Relaxed structures from a DFT study of Re on Mo's site at the 1/2⟨111⟩ screw dislocation in Mo (Im-3m)

They can include metastable forms and reference structures, such as a clean host or a free molecule. Learned potentials proposed many of the starting structures, and made any amorphous part.

The defect in the dipole's cell (Mo692Re), relaxed in PBEsol with the first 510 atoms held:
693
Lattice="26.8772 -24.396 1.3538 26.8772 24.396 -1.3538 0 0 8.1315" pbc="T T T"
Mo 27.551 21.079 -1.038
Mo 14.741 12.197 -0.55
Mo 18.612 9.994 -0.378
Mo 18.611 14.401 -0.379
Mo 18.619 5.584 -0.28
Mo 22.465 7.778 -0.258
Mo 26.304 9.98 -0.275
Mo 22.466 12.197 -0.3
Mo 26.304 14.414 -0.275
Mo 22.464 16.616 -0.258
Mo 30.125 16.645 -0.294
Mo 30.104 3.303 -0.164
Mo 26.291 5.543 -0.197
Mo 26.291 18.851 -0.195
Mo 30.104 21.093 -0.162
Mo 18.591 1.157 -0.052
Mo 9.552 3.385 -0.087
Mo 22.445 3.35 -0.132
Mo 26.25 1.105 -0.048
Mo 26.25 23.29 -0.046
Mo 9.573 7.785 0.066
Mo 33.864 -3.379 0.217
Mo 18.54 -3.298 0.217
Mo 37.721 -1.165 0.218
Mo 14.756 -1.093 0.219
Mo 46.767 -3.369 0.291
Mo 13.46 5.582 0.335
Mo 13.452 9.99 0.295
Mo 42.921 -1.168 0.367
Mo 4.481 -1.073 0.375
Mo 50.574 -1.123 0.409
Mo 46.715 1.072 0.525
Mo 8.275 1.167 0.533
Mo 17.328 7.789 0.514
Mo 17.321 12.197 0.467
Mo 37.745 -9.991 0.606
Mo 37.737 -5.582 0.565
Mo 4.43 3.369 0.609
Mo 21.183 9.991 0.593
Mo 25.027 12.197 0.622
Mo 21.183 14.403 0.593
Mo 28.854 14.42 0.602
Mo 13.476 1.164 0.683
Mo 17.332 3.379 0.684
Mo 28.844 5.531 0.683
Mo 21.181 5.573 0.682
Mo 25.023 7.767 0.661
Mo 25.022 16.627 0.661
Mo 21.18 18.821 0.681
Mo 28.843 18.864 0.685
Mo 41.624 -7.786 0.834
Mo 10.882 -3.336 0.824
Mo 28.804 1.088 0.845
Mo 24.998 3.333 0.777
Mo 8.274 5.585 0.841
Mo 24.997 21.062 0.779
Mo 24.946 -1.106 0.948
Mo 21.143 1.14 0.86
Mo 28.752 -3.35 1.032
Mo 41.644 -3.385 0.987
Mo 32.605 -1.158 0.952
Mo 17.288 -1.068 1.019
Mo 24.905 -18.852 1.096
Mo 45.495 -5.585 1.072
Mo 24.905 -5.544 1.097
Mo 21.092 -3.304 1.065
Mo 12.16 3.405 1.129
Mo 12.16 7.783 1.13
Mo 32.578 -18.811 1.182
Mo 28.732 -16.617 1.158
Mo 24.893 -14.415 1.175
Mo 28.731 -12.198 1.2
Mo 24.893 -9.98 1.175
Mo 21.071 -7.75 1.196
Mo 28.732 -7.779 1.159
Mo 32.578 -5.584 1.18
Mo 49.321 -3.351 1.222
Mo 7.031 -1.067 1.238
Mo 32.585 -14.402 1.279
Mo 32.585 -9.994 1.279
Mo 36.428 -3.385 1.264
Mo 45.468 -1.158 1.301
Mo 16.033 9.992 1.327
Mo 16.033 14.403 1.326
Mo 36.455 -12.198 1.45
Mo 36.449 -7.785 1.418
Mo 13.438 -3.337 1.432
Mo 3.176 1.141 1.397
Mo 49.269 1.088 1.41
Mo 16.046 5.584 1.418
Mo 19.9 7.787 1.502
Mo 23.747 9.985 1.53
Mo 19.897 12.197 1.456
Mo 27.58 12.197 1.513
Mo 23.747 14.409 1.53
Mo 19.899 16.607 1.502
Mo 31.394 18.871 1.538
Mo 40.328 -9.991 1.648
Mo 10.846 1.166 1.581
Mo 6.988 3.379 1.576
Mo 19.891 3.368 1.649
Mo 23.737 5.558 1.61
Mo 27.576 7.757 1.552
Mo 27.576 16.637 1.553
Mo 23.736 18.836 1.611
Mo 40.336 -5.583 1.687
Mo 31.358 1.073 1.729
Mo 16.045 1.166 1.726
Mo 27.551 3.316 1.671
Mo 27.551 21.079 1.672
Mo 27.5 -23.273 1.845
Mo 27.5 -1.123 1.845
Mo 23.697 1.122 1.766
Mo 23.645 -21.079 1.938
Mo 44.204 -7.79 1.866
Mo 23.645 -3.317 1.94
Mo 35.151 -1.167 1.885
Mo 19.838 -1.074 1.882
Mo 10.861 5.582 1.923
Mo 27.46 -18.837 2
Mo 27.46 -5.559 2.001
Mo 31.305 -3.369 1.962
Mo 44.208 -3.379 2.035
Mo 5.78 -3.297 2.04
Mo 40.35 -1.167 2.029
Mo 9.564 -1.092 2.039
Mo 23.621 -16.638 2.058
Mo 31.297 -16.608 2.109
Mo 27.449 -14.409 2.081
Mo 23.616 -12.198 2.098
Mo 27.449 -9.986 2.081
Mo 23.62 -7.758 2.059
Mo 31.297 -7.788 2.109
Mo 19.802 -5.525 2.075
Mo 15.989 -3.308 2.129
Mo 31.3 -12.198 2.155
Mo 35.15 -5.585 2.193
Mo 1.927 -1.089 2.201
Mo 48.02 -1.142 2.214
Mo 14.747 7.785 2.193
Mo 14.741 12.197 2.161
Mo 35.164 -14.403 2.285
Mo 35.163 -9.993 2.284
Mo 51.823 1.105 2.303
Mo 5.729 1.157 2.31
Mo 14.768 3.384 2.347
Mo 18.612 9.994 2.332
Mo 18.611 14.401 2.332
Mo 47.969 3.303 2.419
Mo 18.619 5.584 2.431
Mo 26.304 9.98 2.436
Mo 22.466 12.197 2.411
Mo 26.304 14.414 2.436
Mo 30.125 16.645 2.417
Mo 39.037 -12.198 2.483
Mo 39.036 -7.784 2.481
Mo 39.037 -3.406 2.482
Mo 12.159 -1.109 2.486
Mo 30.104 3.303 2.546
Mo 26.291 5.543 2.514
Mo 22.465 7.778 2.452
Mo 22.464 16.616 2.452
Mo 26.291 18.851 2.515
Mo 30.104 21.093 2.549
Mo 9.552 3.385 2.624
Mo 22.445 3.35 2.579
Mo 26.25 1.105 2.663
Mo 18.591 1.157 2.659
Mo 26.25 23.29 2.665
Mo 26.199 -21.062 2.832
Mo 42.922 -5.586 2.769
Mo 8.331 -3.307 2.838
Mo 26.198 -3.333 2.834
Mo 22.392 -1.089 2.766
Mo 30.053 -1.141 2.751
Mo 9.573 7.785 2.777
Mo 22.353 -18.865 2.926
Mo 30.016 -18.822 2.929
Mo 26.174 -16.628 2.949
Mo 26.174 -7.768 2.95
Mo 30.016 -5.574 2.929
Mo 22.352 -5.531 2.928
Mo 33.864 -3.379 2.928
Mo 18.54 -3.298 2.928
Mo 37.721 -1.165 2.929
Mo 14.756 -1.093 2.93
Mo 30.013 -14.404 3.018
Mo 26.17 -12.198 2.989
Mo 22.342 -9.975 3.01
Mo 30.013 -9.992 3.018
Mo 46.767 -3.369 3.001
Mo 13.46 5.582 3.046
Mo 13.452 9.99 3.005
Mo 33.869 -16.606 3.099
Mo 33.875 -12.198 3.144
Mo 33.869 -7.79 3.097
Mo 42.921 -1.168 3.078
Mo 4.481 -1.073 3.086
Mo 50.574 -1.123 3.12
Mo 46.715 1.072 3.236
Mo 8.275 1.167 3.243
Mo 17.328 7.789 3.224
Mo 17.321 12.197 3.178
Mo 37.745 -14.406 3.317
Mo 37.745 -9.991 3.316
Mo 37.737 -5.582 3.276
Mo 4.43 3.369 3.32
Mo 21.183 9.991 3.303
Mo 25.027 12.197 3.332
Mo 21.183 14.403 3.303
Mo 28.854 14.42 3.313
Mo 13.476 1.164 3.394
Mo 17.332 3.379 3.394
Mo 28.844 5.531 3.393
Mo 21.181 5.573 3.393
Mo 25.023 7.767 3.371
Mo 25.022 16.627 3.372
Mo 21.18 18.821 3.392
Mo 28.844 18.864 3.396
Mo 41.624 -7.786 3.545
Mo 10.882 -3.336 3.535
Mo 24.998 3.333 3.488
Mo 24.997 21.062 3.489
Mo 21.143 1.14 3.571
Mo 28.804 1.088 3.556
Mo 8.274 5.585 3.552
Mo 28.753 -21.045 3.743
Mo 28.752 -3.35 3.743
Mo 41.644 -3.385 3.697
Mo 32.605 -1.158 3.663
Mo 17.288 -1.068 3.73
Mo 24.946 -1.106 3.658
Mo 24.905 -18.852 3.806
Mo 45.495 -5.585 3.782
Mo 24.905 -5.544 3.808
Mo 21.092 -3.304 3.775
Mo 12.16 3.405 3.839
Mo 12.16 7.783 3.84
Mo 32.578 -18.811 3.893
Mo 28.732 -16.617 3.869
Mo 24.893 -14.415 3.885
Mo 28.731 -12.198 3.911
Mo 24.893 -9.98 3.886
Mo 21.071 -7.75 3.906
Mo 28.732 -7.779 3.869
Mo 32.578 -5.584 3.891
Mo 49.321 -3.351 3.932
Mo 7.031 -1.067 3.949
Mo 32.585 -14.402 3.989
Mo 32.585 -9.994 3.989
Mo 36.429 -3.385 3.975
Mo 45.468 -1.158 4.011
Mo 16.033 9.992 4.037
Mo 16.033 14.403 4.036
Mo 36.449 -7.785 4.129
Mo 13.438 -3.337 4.143
Mo 3.176 1.141 4.108
Mo 49.269 1.088 4.12
Mo 16.046 5.584 4.129
Mo 36.455 -12.198 4.161
Mo 19.9 7.787 4.213
Mo 23.747 9.985 4.24
Mo 19.897 12.197 4.166
Mo 27.58 12.197 4.223
Mo 23.747 14.409 4.24
Mo 19.899 16.607 4.212
Mo 31.394 18.871 4.248
Mo 10.846 1.166 4.292
Mo 6.988 3.379 4.286
Mo 23.737 5.558 4.321
Mo 27.576 7.757 4.262
Mo 27.576 16.637 4.264
Mo 23.736 18.836 4.321
Mo 40.328 -9.991 4.359
Mo 40.336 -5.583 4.398
Mo 31.358 1.073 4.439
Mo 16.045 1.166 4.437
Mo 27.551 3.316 4.381
Mo 19.891 3.368 4.359
Mo 27.551 21.079 4.383
Mo 23.697 1.122 4.476
Mo 27.5 -23.273 4.556
Mo 23.645 -21.079 4.649
Mo 44.204 -7.79 4.576
Mo 35.151 -1.167 4.596
Mo 19.838 -1.074 4.593
Mo 27.5 -1.123 4.556
Mo 10.861 5.582 4.634
Mo 27.46 -18.837 4.71
Mo 27.46 -5.559 4.711
Mo 31.305 -3.369 4.673
Mo 44.209 -3.379 4.746
Mo 23.645 -3.317 4.651
Mo 40.351 -1.167 4.739
Mo 9.564 -1.092 4.749
Mo 23.621 -16.638 4.768
Mo 31.297 -16.608 4.82
Mo 27.449 -14.409 4.792
Mo 23.616 -12.198 4.809
Mo 27.449 -9.986 4.792
Mo 23.62 -7.758 4.77
Mo 31.297 -7.788 4.819
Mo 19.802 -5.525 4.785
Mo 5.78 -3.298 4.751
Mo 15.989 -3.308 4.839
Mo 31.3 -12.198 4.865
Mo 35.15 -5.585 4.903
Mo 1.927 -1.089 4.911
Mo 48.02 -1.142 4.924
Mo 14.747 7.785 4.903
Mo 14.741 12.197 4.871
Mo 35.164 -14.403 4.996
Mo 35.163 -9.993 4.995
Mo 51.823 1.105 5.013
Mo 5.729 1.157 5.021
Mo 18.612 9.994 5.043
Mo 18.611 14.401 5.042
Mo 47.969 3.303 5.129
Mo 14.768 3.384 5.058
Mo 18.619 5.584 5.141
Mo 26.304 9.98 5.146
Mo 22.466 12.197 5.121
Mo 26.304 14.414 5.146
Mo 30.125 16.645 5.127
Mo 39.037 -12.198 5.193
Mo 39.036 -7.784 5.192
Mo 39.037 -3.406 5.193
Mo 12.159 -1.109 5.196
Mo 26.291 5.543 5.224
Mo 22.465 7.778 5.163
Mo 22.464 16.616 5.163
Mo 26.291 18.851 5.226
Mo 30.104 3.303 5.257
Mo 9.552 3.385 5.334
Mo 22.445 3.35 5.289
Mo 30.104 21.093 5.259
Mo 26.25 1.105 5.373
Mo 18.591 1.157 5.369
Mo 26.25 23.29 5.375
Mo 26.199 -21.062 5.543
Mo 42.922 -5.586 5.48
Mo 8.331 -3.307 5.549
Mo 26.198 -3.333 5.544
Mo 22.392 -1.089 5.476
Mo 30.053 -1.141 5.462
Mo 9.573 7.785 5.487
Mo 22.353 -18.865 5.636
Mo 30.016 -18.822 5.64
Mo 30.016 -5.574 5.639
Mo 22.352 -5.531 5.639
Mo 33.864 -3.379 5.638
Mo 18.54 -3.298 5.638
Mo 37.721 -1.164 5.639
Mo 14.756 -1.093 5.64
Mo 26.174 -16.628 5.66
Mo 30.013 -14.404 5.729
Mo 26.17 -12.198 5.7
Mo 22.342 -9.975 5.72
Mo 30.013 -9.992 5.729
Mo 26.174 -7.768 5.661
Mo 46.767 -3.369 5.712
Mo 13.452 9.99 5.716
Mo 33.869 -16.606 5.809
Mo 33.869 -7.79 5.808
Mo 42.921 -1.168 5.788
Mo 4.481 -1.073 5.796
Mo 50.574 -1.123 5.83
Mo 13.46 5.582 5.756
Mo 33.875 -12.198 5.854
Mo 46.715 1.072 5.946
Mo 17.328 7.789 5.935
Mo 17.321 12.197 5.888
Mo 37.745 -14.406 6.027
Mo 37.745 -9.991 6.027
Mo 37.737 -5.582 5.986
Mo 8.275 1.167 5.954
Mo 4.43 3.369 6.03
Mo 21.183 9.991 6.014
Mo 25.027 12.197 6.043
Mo 21.183 14.403 6.014
Mo 28.854 14.42 6.024
Mo 13.476 1.164 6.105
Mo 17.332 3.379 6.105
Mo 28.844 5.531 6.104
Mo 21.181 5.573 6.103
Mo 25.023 7.767 6.082
Mo 25.022 16.627 6.083
Mo 21.18 18.821 6.103
Mo 28.844 18.864 6.107
Mo 10.882 -3.336 6.245
Mo 24.998 3.333 6.198
Mo 24.997 21.062 6.2
Mo 41.624 -7.786 6.255
Mo 21.143 1.14 6.281
Mo 28.804 1.088 6.266
Mo 8.274 5.585 6.262
Mo 41.644 -3.385 6.408
Mo 32.605 -1.158 6.374
Mo 17.288 -1.068 6.44
Mo 24.946 -1.106 6.369
Mo 28.753 -21.045 6.454
Mo 24.905 -18.852 6.517
Mo 45.495 -5.585 6.493
Mo 24.905 -5.544 6.518
Mo 28.752 -3.35 6.453
Mo 21.092 -3.304 6.486
Mo 32.578 -18.811 6.603
Mo 28.732 -16.617 6.579
Mo 24.893 -14.415 6.596
Mo 28.731 -12.198 6.621
Mo 24.893 -9.98 6.596
Mo 21.071 -7.75 6.617
Mo 28.732 -7.779 6.58
Mo 32.578 -5.584 6.601
Mo 49.321 -3.351 6.643
Mo 12.16 3.405 6.55
Mo 12.16 7.783 6.551
Mo 32.585 -14.402 6.7
Mo 32.585 -9.994 6.7
Mo 36.428 -3.385 6.685
Mo 45.468 -1.158 6.722
Mo 7.031 -1.067 6.659
Mo 16.033 9.992 6.748
Mo 16.033 14.403 6.747
Mo 36.449 -7.785 6.839
Mo 3.176 1.141 6.819
Mo 49.269 1.088 6.83
Mo 16.046 5.584 6.839
Mo 36.455 -12.198 6.871
Mo 13.438 -3.337 6.854
Mo 19.9 7.787 6.924
Mo 19.897 12.197 6.877
Mo 27.58 12.197 6.934
Mo 19.899 16.607 6.923
Mo 10.846 1.166 7.003
Mo 6.988 3.379 6.997
Mo 23.737 5.558 7.032
Mo 27.576 7.757 6.973
Mo 23.747 9.985 6.951
Mo 23.747 14.409 6.951
Mo 27.576 16.637 6.974
Mo 23.736 18.836 7.032
Mo 31.394 18.871 6.959
Mo 40.328 -9.991 7.069
Mo 40.336 -5.583 7.108
Mo 31.358 1.073 7.149
Mo 16.045 1.166 7.148
Mo 27.551 3.316 7.092
Mo 19.891 3.368 7.07
Mo 23.697 1.122 7.187
Mo 27.5 -23.273 7.266
Mo 44.204 -7.79 7.287
Mo 35.152 -1.167 7.306
Mo 19.838 -1.074 7.304
Mo 27.5 -1.123 7.266
Mo 10.861 5.582 7.345
Mo 23.645 -21.079 7.359
Mo 27.46 -18.837 7.421
Mo 27.46 -5.559 7.421
Mo 31.305 -3.369 7.383
Mo 23.645 -3.317 7.361
Mo 40.351 -1.167 7.449
Mo 23.621 -16.638 7.479
Mo 31.297 -16.608 7.53
Mo 27.449 -14.409 7.502
Mo 23.616 -12.198 7.519
Mo 27.449 -9.986 7.502
Mo 23.62 -7.758 7.48
Mo 31.297 -7.788 7.529
Mo 19.802 -5.525 7.496
Mo 44.209 -3.379 7.457
Mo 5.78 -3.297 7.462
Mo 15.989 -3.308 7.55
Mo 9.564 -1.092 7.46
Mo 31.3 -12.198 7.575
Mo 35.15 -5.585 7.614
Mo 1.927 -1.089 7.622
Mo 48.02 -1.142 7.634
Mo 14.747 7.785 7.614
Mo 35.164 -14.403 7.705
Mo 35.163 -9.993 7.705
Mo 51.823 1.105 7.724
Mo 5.729 1.157 7.732
Mo 47.969 3.303 7.84
Mo 14.768 3.384 7.769
Mo 39.037 -12.198 7.903
Mo 39.036 -7.784 7.902
Mo 39.037 -3.406 7.904
Mo 12.159 -1.109 7.907
Mo 42.922 -5.586 8.191
Mo 22.392 -1.089 8.187
Mo 30.053 -1.141 8.172
Mo 26.199 -21.062 8.253
Mo 22.353 -18.865 8.346
Mo 30.016 -5.574 8.349
Mo 22.352 -5.531 8.349
Mo 8.33 -3.307 8.26
Mo 26.198 -3.333 8.254
Mo 30.016 -18.822 8.35
Mo 26.174 -16.628 8.37
Mo 30.013 -14.404 8.439
Mo 26.17 -12.198 8.41
Mo 22.342 -9.975 8.43
Mo 30.013 -9.992 8.439
Mo 26.174 -7.768 8.371
Mo 33.869 -16.606 8.519
Mo 33.869 -7.79 8.518
Mo 33.875 -12.198 8.564
Mo 37.745 -14.406 8.737
Mo 28.753 -21.045 9.164
Mo 37.762 12.195 -0.621
Mo 33.945 9.977 -0.447
Mo 33.944 14.419 -0.444
Mo 30.126 7.75 -0.295
Mo 30.128 12.198 -0.337
Mo 44.13 5.528 -0.096
Mo 40.315 3.338 0.075
Mo 40.307 7.779 0.145
Mo 40.308 12.189 0.159
Mo 36.493 9.981 0.343
Mo 36.488 5.541 0.411
Mo 36.486 14.417 0.351
Mo 14.707 -5.545 0.492
Mo 32.672 7.75 0.537
Mo 32.672 12.197 0.495
Mo 32.672 16.646 0.539
Mo 28.854 9.975 0.602
Mo 10.887 -7.771 0.749
Mo 36.441 1.092 0.681
Mo 32.657 3.297 0.684
Mo 46.68 5.524 0.719
Mo 42.865 3.308 0.772
Mo 42.856 7.76 0.92
Mo 7.066 -5.528 0.996
Mo 39.038 1.108 1.124
Mo 39.035 5.559 1.126
Mo 39.037 9.986 1.121
Mo 21.071 -16.646 1.194
Mo 21.069 -12.198 1.237
Mo 17.257 -14.42 1.346
Mo 17.252 -9.978 1.345
Mo 17.253 -5.528 1.26
Mo 35.219 7.758 1.333
Mo 35.218 12.198 1.301
Mo 35.218 16.636 1.335
Mo 31.401 9.973 1.447
Mo 31.401 14.422 1.449
Mo 13.432 -7.772 1.505
Mo 35.208 3.309 1.483
Mo 31.395 5.524 1.536
Mo 41.632 1.092 1.572
Mo 45.417 3.297 1.57
Mo 9.614 -5.544 1.763
Mo 41.581 5.548 1.844
Mo 41.583 9.981 1.908
Mo 37.765 7.773 2.105
Mo 37.764 12.195 2.091
Mo 19.795 -14.423 2.162
Mo 19.796 -9.974 2.163
Mo 37.759 3.337 2.18
Mo 15.98 -12.2 2.307
Mo 15.979 -7.76 2.276
Mo 33.947 9.977 2.262
Mo 33.944 14.419 2.267
Mo 44.165 1.067 2.373
Mo 33.943 5.527 2.352
Mo 30.126 7.75 2.415
Mo 30.128 12.197 2.374
Mo 12.158 -9.99 2.481
Mo 12.16 -5.556 2.482
Mo 33.909 1.067 2.592
Mo 44.13 5.528 2.613
Mo 40.315 3.337 2.785
Mo 40.309 7.772 2.861
Mo 40.31 12.195 2.875
Mo 22.343 -14.42 3.008
Mo 18.525 -16.647 3.073
Mo 18.524 -12.198 3.116
Mo 18.524 -7.751 3.074
Mo 36.492 5.549 3.121
Mo 36.491 9.981 3.058
Mo 36.491 14.41 3.062
Mo 14.706 -5.545 3.202
Mo 32.672 7.749 3.247
Mo 32.672 12.198 3.204
Mo 32.672 16.646 3.249
Mo 14.705 -9.987 3.259
Mo 28.854 9.975 3.312
Mo 36.441 1.093 3.391
Mo 32.657 3.298 3.394
Mo 46.68 5.524 3.429
Mo 10.887 -7.771 3.46
Mo 42.865 3.309 3.482
Mo 42.855 7.758 3.633
Mo 7.067 -5.528 3.707
Mo 39.038 1.108 3.835
Mo 39.038 5.558 3.839
Mo 39.037 9.986 3.845
Mo 21.071 -16.646 3.904
Mo 21.068 -12.198 3.948
Mo 17.253 -5.529 3.97
Mo 35.217 7.76 4.045
Mo 35.216 12.196 4.013
Mo 35.218 16.637 4.046
Mo 17.249 -14.42 4.058
Mo 17.252 -9.978 4.054
Mo 13.432 -7.772 4.215
Mo 35.208 3.309 4.193
Mo 31.394 5.524 4.246
Mo 31.401 9.973 4.158
Mo 31.401 14.422 4.159
Mo 41.633 1.092 4.283
Mo 45.417 3.297 4.281
Mo 9.614 -5.545 4.473
Mo 41.586 5.541 4.555
Mo 41.581 9.981 4.623
Mo 37.767 7.779 4.821
Mo 37.766 12.189 4.807
Mo 19.796 -14.423 4.872
Mo 19.796 -9.974 4.873
Mo 37.759 3.338 4.889
Mo 15.979 -12.199 5.02
Mo 15.979 -7.761 4.986
Mo 33.94 9.977 4.974
Mo 33.945 14.419 4.977
Mo 44.165 1.067 5.083
Mo 33.944 5.528 5.062
Mo 30.126 7.75 5.126
Mo 30.128 12.197 5.084
Mo 12.161 -9.99 5.194
Mo 12.161 -5.556 5.193
Mo 33.908 1.067 5.302
Mo 44.131 5.527 5.324
Mo 40.315 3.337 5.496
Mo 40.31 7.772 5.573
Mo 40.311 12.195 5.587
Mo 22.343 -14.42 5.719
Mo 18.525 -16.646 5.783
Mo 18.524 -12.198 5.826
Mo 18.524 -7.751 5.784
Mo 36.491 5.547 5.83
Mo 36.488 9.982 5.769
Mo 36.49 14.412 5.771
Mo 14.707 -5.545 5.913
Mo 32.672 12.198 5.915
Mo 14.71 -9.979 5.97
Mo 32.672 7.75 5.958
Mo 28.855 9.975 6.022
Mo 32.672 16.646 5.959
Mo 36.441 1.093 6.102
Mo 32.657 3.297 6.104
Mo 46.68 5.524 6.14
Mo 10.887 -7.772 6.17
Mo 42.866 3.307 6.193
Mo 42.856 7.758 6.343
Mo 7.067 -5.528 6.417
Mo 39.038 1.109 6.545
Mo 39.036 5.558 6.549
Re 39.037 9.985 6.549
Mo 21.071 -16.646 6.615
Mo 21.068 -12.198 6.658
Mo 17.253 -5.528 6.68
Mo 35.216 12.197 6.723
Mo 17.252 -14.42 6.767
Mo 17.253 -9.977 6.766
Mo 35.217 7.759 6.755
Mo 35.217 16.638 6.756
Mo 13.433 -7.772 6.926
Mo 35.207 3.307 6.903
Mo 31.4 9.973 6.869
Mo 31.401 14.422 6.87
Mo 41.633 1.092 6.993
Mo 45.417 3.297 6.992
Mo 31.394 5.524 6.957
Mo 9.614 -5.544 7.184
Mo 41.582 5.546 7.267
Mo 41.586 9.981 7.328
Mo 37.763 7.773 7.524
Mo 19.797 -14.423 7.583
Mo 19.796 -9.974 7.584
Mo 37.759 3.337 7.6
Mo 15.98 -12.199 7.729
Mo 15.98 -7.759 7.697
Mo 44.165 1.067 7.794
Mo 33.943 5.527 7.772
Mo 12.159 -9.989 7.903
Mo 12.16 -5.556 7.904
Mo 33.909 1.067 8.013
Mo 22.342 -14.42 8.429
Mo 18.525 -16.647 8.493
Mo 18.525 -12.198 8.537
Mo 18.525 -7.751 8.495
Mo 14.707 -9.985 8.681
